Relaxed structures: amorphous Ti50Hf33Al17 oxide

A learned potential made each cell by melting and quenching, and DFT then relaxed it at 0 K.

A cell of the glass, with its volume free (Al6Hf11O65Ti17), relaxed in r2SCAN+rVV10:
99
Lattice="10.3326 0 0 0 10.3326 0 0 0 10.3326" pbc="T T T"
Hf 6.208 0.773 0.12
Hf 1.898 5.887 0.064
Ti 9.125 10.212 0.14
O 0.038 1.559 0.225
Ti 6.962 4.314 0.586
O 10.277 6.286 0.586
O 8.305 8.492 0.597
O 0.493 9.628 0.72
O 7.88 5.918 0.958
Hf 3.847 8.855 0.993
Al 1.525 0.891 1.226
O 2.508 2.53 1.185
O 8.111 0.822 1.33
O 9.021 3.528 1.258
O 5.504 7.604 1.331
O 3.02 6.887 1.412
O 5.489 4.822 1.487
O 5.207 0 1.682
O 6.544 2.59 1.735
O 1.277 4.785 1.808
O 2.531 10.022 2.245
Hf 9.601 5.238 2.26
Hf 7.253 7.811 2.284
Al 8.222 2.348 2.43
O 3.582 4.336 2.721
Hf 4.506 6.284 2.689
O 0.953 1.653 2.829
Ti 5.076 3.233 2.756
Ti 1.865 3.398 2.823
O 9.085 7.034 3.083
O 4.206 1.803 3.269
O 7.921 4.335 3.267
O 4.226 8.333 3.377
O 6.987 9.454 3.358
O 6.364 6.491 3.618
Hf 4.924 10.237 3.69
O 0.062 4.076 3.851
Hf 1.344 10.316 3.99
O 8.536 1.778 4.058
O 9.683 9.792 4.147
O 1.402 8.263 4.312
O 5.589 3.959 4.438
O 3.656 6.136 4.625
Al 7.928 0.119 4.66
O 2.311 3.863 4.673
Ti 7.213 5.052 4.753
Hf 9.655 7.897 4.86
O 6.193 0.776 5.05
O 3.178 10.105 5.018
Ti 3.104 7.933 5.066
Al 0.903 4.742 5.22
Ti 3.941 4.321 5.374
O 1.095 1.306 5.624
O 8.131 6.487 5.566
O 0.454 6.32 5.674
O 7.81 8.895 5.733
O 3.982 2.423 5.882
Hf 9.574 2.409 5.901
O 8.155 3.894 5.976
O 5.159 8.331 6.231
O 8.579 0.725 6.382
Al 5.461 1.588 6.397
Ti 6.749 7.473 6.531
O 5.969 5.54 6.647
Ti 2.719 1.146 6.653
O 0.644 3.869 6.677
O 2.737 7.761 6.744
O 9.998 8.411 6.814
O 3.38 4.735 7.041
O 4.508 0.449 7.309
O 6.264 2.73 7.404
Ti 0.036 6.661 7.546
Ti 8.591 9.596 7.557
O 2.209 9.998 7.697
O 9.171 2.725 7.94
Ti 7.533 3.82 7.881
Hf 4.037 8.876 7.944
Al 1.853 4.154 7.998
O 2.421 2.397 8.065
O 7.53 8.002 8.091
Ti 4.825 5.362 8.251
O 1.511 5.958 8.325
O 8.971 5.712 8.396
O 4.714 7.005 8.63
O 10.009 10.237 8.642
O 7.655 0.096 9.15
O 10.249 7.837 9.095
O 6.379 4.888 9.191
Ti 1.317 9.515 9.28
O 3.32 4.498 9.537
O 0.846 3.962 9.57
O 7.663 2.979 9.692
O 2.6 8.186 9.653
O 4.961 9.58 9.693
Ti 3.186 2.447 9.827
Ti 9.684 2.966 9.764
O 4.914 2.181 9.903
Ti 8.857 6.967 9.878
O 2.494 0.538 10.055

A cell of the glass, with its volume free (Al6Hf11O65Ti17), relaxed in r2SCAN+rVV10:
99
Lattice="10.3662 0 0 0 10.3662 0 0 0 10.3662" pbc="T T T"
Al 8.488 5.221 0.026
O 1.301 5.72 0.185
Ti 1.111 3.772 0.371
O 5.575 3.696 0.503
O 9.968 9.155 0.45
O 8.327 1.813 0.642
O 3.788 5.971 0.581
Ti 5.526 5.509 0.676
O 2.095 7.903 0.788
Hf 0.394 0.466 1.116
O 3.012 2.391 1.06
Ti 7.328 8.143 1.286
Hf 3.661 9.169 1.524
O 8.283 4.431 1.605
O 5.608 7.728 1.689
O 0.355 2.612 1.793
O 2.161 0.085 1.907
Hf 5.131 2.185 1.864
O 1.861 4.439 1.996
Ti 2.229 6.324 1.986
O 7.43 9.66 2.151
O 4.963 0.158 2.413
O 8.293 7.078 2.511
Hf 8.716 2.561 2.618
O 5.938 5.382 2.559
O 9.558 0.614 2.654
O 6.833 1.892 2.892
O 0.766 6.719 2.904
O 3.461 7.769 2.922
Hf 2.209 2.754 3.039
Ti 7.845 5.508 3.236
O 4.101 2.692 3.433
O 3.455 5.532 3.517
Ti 4.996 6.768 3.597
Ti 6.486 10.319 3.57
O 9.057 4.244 4.006
O 0.763 9.327 4.222
Al 0.447 7.621 4.319
O 5.908 8.607 4.26
Al 9.811 0.255 4.366
O 1.093 1.547 4.359
O 6.841 6.251 4.632
O 8.186 9.794 4.648
O 8.883 1.871 4.677
O 1.683 3.995 4.699
O 3.724 9.964 4.748
Ti 2.086 0.02 5.123
Ti 2.689 5.505 5.237
O 6.248 0.868 5.411
O 9.398 7.389 5.36
Hf 10.269 3.17 5.492
O 4.374 6.508 5.47
Hf 7.452 8.054 5.465
O 1.492 6.86 5.571
Al 4.658 0.513 5.971
O 3.379 1.73 5.98
O 10.046 0.296 6.204
Hf 8.057 0.867 6.552
O 0.04 4.845 6.702
O 6.086 4.361 6.803
O 2.106 9.692 6.804
O 3.116 4.749 6.978
Ti 0.031 6.769 7.014
O 1.011 2.341 7.086
O 8.814 2.859 7.082
Ti 5.181 6.005 7.079
O 7.549 9.307 7.146
O 6.507 7.175 7.23
Ti 2.765 2.785 7.285
O 4.785 10.074 7.567
O 8.702 6.114 7.766
Al 9.108 4.414 7.883
Hf 0.684 0.408 8.03
O 3.771 7.306 8.024
O 9.87 8.326 8.067
O 6.787 1.575 8.329
O 4.415 2.705 8.317
O 1.293 6.701 8.346
Ti 3.267 9.05 8.329
Ti 6.001 3.569 8.385
O 9.046 0.6 8.464
O 2.603 1.167 8.585
Hf 7.985 7.844 8.618
O 5.014 5.225 8.861
O 7.709 4.017 9.133
Hf 2.89 5.696 9.097
Ti 5.83 0.07 9.15
O 1.615 9.302 9.202
O 2.402 3.697 9.33
Ti 8.807 2.174 9.402
O 9.897 4.111 9.613
O 0.375 1.691 9.803
Al 3.499 2.116 9.765
O 6.991 9.145 9.884
O 4.265 9.248 9.894
Ti 0.556 7.779 10.017
O 9.265 6.855 10.19
O 5.027 1.209 10.317
O 6.995 6.374 10.25

A cell of the glass, with its volume free (Al6Hf12O67Ti17), relaxed in r2SCAN+rVV10:
102
Lattice="10.4272 0 0 0 10.4272 0 0 0 10.4272" pbc="T T T"
O 3.864 2.253 0.027
O 8.43 1.057 0.104
O 0.53 2.455 0.169
O 8.166 8.859 0.155
Al 4.327 4.037 0.518
Ti 1.382 6.98 0.505
Al 2.168 1.49 0.645
O 5.517 5.676 0.649
O 9.721 6.451 0.556
Ti 5.05 7.57 0.575
O 3.23 10.255 0.687
O 3.173 7.271 0.949
Ti 4.859 0.476 1.004
Hf 7.102 4.297 1.184
O 5.779 9.222 1.229
O 9 3.663 1.279
O 0.378 8.466 1.389
Hf 9.579 1.617 1.568
O 5.465 3.348 1.842
O 1.002 0.623 1.939
Al 7.505 9.186 1.905
O 3.406 4.741 2.01
O 1.286 6.299 2.198
O 2.733 2.259 2.26
Ti 9.586 7.082 2.335
O 7.735 7.46 2.448
O 4.905 7.212 2.644
O 9.029 10.125 2.562
O 4.911 1.09 2.743
Ti 3.059 6.355 2.791
Ti 0.841 9.331 2.922
O 8.092 2.055 3.093
O 0.161 2.756 3.182
O 7.202 4.867 3.172
Hf 4.206 3.268 3.373
O 9.617 5.573 3.377
O 2.459 8.756 3.493
O 6.757 9.898 3.505
Ti 6.234 6.399 3.628
Ti 1.628 1.823 3.654
O 10.358 7.904 3.854
Hf 8.997 3.715 4.02
Ti 8.213 0.461 4.172
O 4.638 5.277 4.296
O 0.893 0.149 4.514
Ti 5.333 0.492 4.499
O 2.067 6.088 4.513
O 2.48 3.226 4.587
Al 0.291 6.17 4.699
O 3.243 0.922 4.846
O 5.102 2.58 5.097
O 6.732 7.232 5.109
O 9.386 1.714 5.317
O 6.869 0.981 5.403
Hf 2.614 9.476 5.448
O 10.302 4.501 5.466
O 4.822 9.607 5.578
O 8.898 9.65 5.567
O 7.805 3.869 5.732
O 3.479 7.739 5.936
Hf 3.498 5.764 5.957
Ti 10.239 0.427 6.233
O 9.819 6.851 6.159
Ti 3.027 2.315 6.318
Ti 6.585 2.661 6.355
Hf 8.037 7.995 6.436
O 0.916 9.025 6.619
O 1.408 1.534 6.833
O 3.073 4.06 6.963
Hf 9.13 4.873 7.09
O 4.889 6.397 7.399
Hf 4.847 8.429 7.415
O 5.806 3.778 7.514
O 1.903 6.247 7.471
O 6.74 9.143 7.511
O 4.197 1.701 7.571
O 7.595 6.211 7.554
O 3.211 9.706 7.578
Ti 0.565 7.519 7.679
O 6.967 1.553 7.896
O 9.709 0.752 8.06
O 9.085 8.451 8.25
O 8.992 3.541 8.509
O 1.005 3.623 8.462
Al 2.332 4.782 8.545
Al 0.641 1.89 8.606
O 9.939 6.09 8.602
Hf 5.967 5.374 8.837
Ti 5.403 2.124 8.885
Hf 7.953 10.406 8.972
O 1.372 8.216 9.313
Ti 2.657 9.548 9.284
O 1.769 0.749 9.412
O 3.918 4.791 9.369
O 4.236 8.447 9.428
Ti 8.358 7.216 9.613
O 6.407 7.355 9.564
O 5.889 0.578 9.839
O 6.095 3.514 9.946
Hf 10.039 4.403 10.011
O 7.846 5.353 10.011
O 1.502 5.352 10.117

A cell of the glass, with its volume free (Al6Hf11O65Ti17), relaxed in r2SCAN+rVV10:
99
Lattice="10.4226 0 0 0 10.4226 0 0 0 10.4226" pbc="T T T"
Ti 4.404 4.006 0.015
O 2.638 1.098 0.361
O 5.191 2.323 0.489
O 7.255 5.516 0.607
O 7.594 1.665 0.843
O 7.518 8.176 0.925
Ti 9.449 2.054 1.042
O 9.663 5.081 1.007
O 4.38 5.733 1.001
Hf 0.383 6.677 1.135
Ti 5.956 6.766 1.161
O 5.007 8.334 1.22
O 2.728 8.854 1.207
Ti 3.946 10.29 1.19
O 9.86 0.408 1.441
O 5.864 0.181 1.504
Al 2.558 2.078 1.829
O 3.38 3.651 1.892
Al 6.228 1.957 2.029
O 0.932 2.403 2.262
O 0.333 8.293 2.285
Ti 6.695 9.178 2.405
O 6.318 3.678 2.525
Hf 8.081 4.863 2.488
O 3.622 0.908 2.6
O 1.792 6.218 2.561
O 9.006 3.042 2.692
Ti 3.346 5.23 2.811
O 6.608 6.775 2.899
Ti 2.129 8.37 3.038
O 7.939 10.179 2.994
Hf 9.992 9.95 3.243
O 9.605 5.989 3.274
O 3.883 7.425 3.382
O 1.637 9.911 3.657
O 5.915 1.556 3.799
Hf 0.171 2.744 4.062
O 4.694 5.191 4.072
O 1.93 4.33 4.167
O 5.847 9.041 4.157
Ti 5.301 7.157 4.411
O 7.575 4.549 4.471
O 9.198 8.593 4.509
Hf 5.83 3.485 4.607
Hf 0.586 5.939 4.639
O 10.021 0.96 4.705
O 1.794 7.518 4.795
Ti 6.04 0.278 5.289
O 1.721 2.038 5.348
O 10.05 4.195 5.424
O 4.138 3.25 5.852
O 7.067 7 5.885
Ti 2.466 3.664 5.955
Ti 8.486 8.192 6.015
O 6.549 2.081 6.068
O 9.671 6.663 6.121
O 4.568 7.122 6.137
Hf 8.291 5.188 6.204
O 4.661 0.054 6.339
O 7.495 9.975 6.304
Ti 1.026 0.625 6.419
O 1.366 9.369 6.412
O 6.209 4.59 6.545
O 2.181 5.522 6.489
Hf 2.603 7.668 6.69
O 9.889 1.016 7.435
O 8.317 3.682 7.507
O 1.473 3.47 7.611
Ti 6.422 2.909 7.678
Hf 5.594 6.115 7.75
Al 8.312 0.088 7.822
O 9.08 8.787 7.849
O 1.153 7.133 7.94
Al 3.981 0.22 8.027
O 2.275 0.887 7.969
O 3.43 8.858 8.165
Hf 10.032 2.952 8.327
O 5.148 1.687 8.389
O 7.703 6.234 8.352
O 3.638 6.325 8.423
Ti 1.831 5.292 8.47
O 7.552 1.584 8.562
O 10.403 4.983 8.843
Al 0.097 8.229 8.761
O 5.554 4.365 8.956
O 7.288 9.759 9.225
O 5.77 7.358 9.468
Ti 7.669 8.01 9.544
Al 1.458 0.651 9.578
O 2.86 4.097 9.644
O 0.875 9.477 9.587
O 4.621 10.182 9.748
Ti 8.71 5.162 9.758
Ti 6.23 0.954 9.883
O 0.254 1.913 9.905
O 8.728 3.401 9.945
Hf 3.619 7.836 9.922
O 9.507 7.302 9.955
O 1.899 6.624 10.257

A cell of the glass, with its volume free (Al6Hf11O65Ti17), relaxed in r2SCAN+rVV10:
99
Lattice="10.5853 0 0 0 10.5853 0 0 0 10.5853" pbc="T T T"
Hf 8.698 4.306 0.106
Ti 0.879 0.376 0.287
O 0.008 4.288 0.526
O 3.717 7.235 0.567
O 10.308 6.998 0.849
O 5.022 9.936 0.937
O 5.276 5.042 1.012
O 0.525 9.33 1.032
Ti 5.404 3.102 1.11
Hf 1.525 3.385 1.324
Hf 1.727 7.338 1.257
O 6.547 7.375 1.334
Al 7.869 1.127 1.422
Al 9.496 8.626 1.417
O 8.839 2.581 1.55
O 3.629 3.17 1.731
O 2.252 5.335 1.79
O 1.347 1.344 1.883
O 8.059 4.931 2.003
Hf 4.789 8.319 2.095
O 6.314 1.765 2.227
O 8.572 10.297 2.209
O 2.817 8.694 2.448
Ti 6.559 5.846 2.511
Ti 3.798 4.901 2.794
Al 9.129 3.69 2.97
O 5.66 4.076 3.112
O 4.701 6.489 3.104
O 9.137 8.068 3.095
O 0.407 3.15 3.212
O 0.994 7.239 3.249
O 0.452 9.991 3.343
Ti 0.944 1.199 3.733
O 5.47 9.22 3.711
O 9.86 5.095 3.883
Ti 9.205 9.818 3.946
Ti 6.243 2.46 4.005
Ti 1.883 8.887 4.021
O 7.205 6.476 4.119
O 7.982 3.078 4.217
Ti 10.121 6.851 4.21
O 2.947 4.448 4.3
O 2.512 0.054 4.354
O 9.769 1.041 4.548
O 6.908 1.028 5.05
Hf 0.959 4.183 5.019
O 4.654 2.39 5.093
O 1.68 2.212 5.202
O 10.557 8.662 5.227
O 2.709 7.808 5.266
O 8.161 9.431 5.38
Hf 6.132 9.729 5.419
O 0.565 6.131 5.657
Ti 6.758 6.429 5.868
O 5.409 5.298 5.992
Hf 8.544 1.795 6.061
Hf 2.99 0.832 6.169
O 10.055 3.404 6.239
Hf 4.118 3.868 6.327
O 4.662 10.489 6.45
Ti 2.167 6.745 6.623
O 6.023 8.004 6.601
O 2.399 4.873 6.682
O 8.3 6.017 6.697
O 7.526 3.42 6.818
Ti 10.537 9.41 6.874
O 1.744 10.127 7.142
O 9.612 0.427 7.251
Ti 9.205 4.564 7.422
O 3.02 2.35 7.515
O 0.979 7.862 7.586
O 3.507 7.406 7.832
O 7.242 1.089 7.859
O 5.193 3.412 8.028
O 9.361 8.663 8.134
Al 5.193 8.102 8.206
O 10.413 5.452 8.416
Ti 6.848 2.808 8.459
Ti 2.41 8.891 8.661
O 8.723 3.418 8.872
O 4.247 9.496 8.876
Hf 8.435 10.321 8.997
O 6.615 9.062 9.1
Ti 3.36 2.829 9.266
O 5.685 6.759 9.306
Hf 10.141 7.17 9.378
O 3.456 4.572 9.681
O 1.536 7.687 9.837
O 2.102 10.29 9.764
O 8.274 6.148 9.861
Ti 5.402 10.56 9.99
O 9.859 0.608 10.093
O 4.694 1.797 10.194
O 1.854 2.352 10.183
Al 7.141 7.534 10.175
Al 4.46 5.909 10.258
O 6.753 3.359 10.382
O 7.187 0.611 10.454
O 8.607 8.639 10.478

A cell of the glass, with its volume free (Al6Hf11O65Ti17), relaxed in r2SCAN+rVV10:
99
Lattice="10.3128 0 0 0 10.3128 0 0 0 10.3128" pbc="T T T"
Al 3.258 9.41 0.062
Ti 9.932 5.53 0.191
Al 6.229 6.252 0.168
O 6.918 7.943 0.159
O 1.821 8.133 0.19
Al 4.88 1.586 0.28
O 7.728 0.098 0.489
O 3.167 2.212 0.492
O 7.872 2.789 0.74
O 4.995 10.129 0.651
Al 1.577 1.097 0.925
O 4.709 6.893 0.894
Ti 0.27 8.428 1.326
O 0.071 0.066 1.431
O 10.089 4.174 1.445
Ti 6.685 9.379 1.467
Ti 6.693 3.756 1.605
O 2.648 10.105 1.61
O 5.449 2.381 1.715
O 7.291 5.668 1.66
O 2.419 6.212 1.803
O 9.999 6.582 1.941
O 4.724 4.648 2.218
O 8.687 8.698 2.154
O 1.579 2.168 2.404
Ti 4.084 6.333 2.5
Hf 3.454 3.12 2.708
O 9.194 1.973 2.764
Ti 9.045 0.226 2.949
O 7.093 0.276 3.032
Ti 0.198 3.302 2.957
O 6.475 7.995 3.015
O 1.012 8.209 3.023
Hf 8.181 6.822 3.095
Ti 1.084 6.16 3.218
O 3.983 8.129 3.222
Ti 3.434 9.868 3.253
O 4.1 1.294 3.359
O 1.873 4.422 3.375
O 6.758 3.374 3.794
O 9.878 5.137 3.954
Hf 5.984 1.52 4.248
O 4.652 6.121 4.434
O 4.098 3.558 4.538
O 2.237 9.834 4.546
O 9.825 0.087 4.623
O 9.262 7.712 4.607
Ti 5.478 7.894 4.651
O 7.171 6.144 4.805
O 4.898 9.848 4.773
O 0.076 2.833 4.886
O 1.576 6.724 5.048
Hf 0.665 8.708 5.164
Hf 5.904 4.576 5.251
O 7.475 1.097 5.718
Ti 0.241 4.532 5.698
O 6.721 8.358 6.003
O 2.928 1.433 6.067
O 5.402 2.377 6.133
Hf 9.378 1.641 6.193
Al 3.511 3.116 6.213
O 1.988 4.335 6.208
Ti 3.435 10.11 6.174
Ti 3.059 6.169 6.265
Ti 8.422 7.494 6.279
O 4.267 7.742 6.293
O 9.348 5.866 6.601
O 4.401 4.859 6.725
O 9.709 8.674 6.906
O 1.93 9.082 6.87
O 9.557 3.533 7.001
O 6.787 4.393 7.21
O 0.543 1.028 7.337
O 4.789 10.162 7.438
Hf 6.387 1.158 7.544
Al 8.437 4.752 7.681
O 2.503 6.501 7.849
Hf 5.571 8.187 7.876
O 3.462 3.019 8.015
O 7.648 7.231 8.085
O 8.29 1.709 8.164
Ti 0.914 9.887 8.235
O 6.996 9.652 8.369
Ti 5.127 4.25 8.591
O 5.304 6.28 8.796
O 5.596 2.208 9.103
O 3.986 8.366 9.182
Ti 8.293 8.537 9.256
O 9.673 9.891 9.268
Hf 2.163 3.376 9.4
O 8.747 4.893 9.37
O 2.148 0.204 9.482
O 1.243 5.204 9.7
O 3.672 4.629 9.847
Hf 3.063 6.586 9.815
Hf 8.987 1.509 10.009
O 0.588 2.177 10.084
O 9.619 7.453 10.091
O 6.152 4.48 10.166
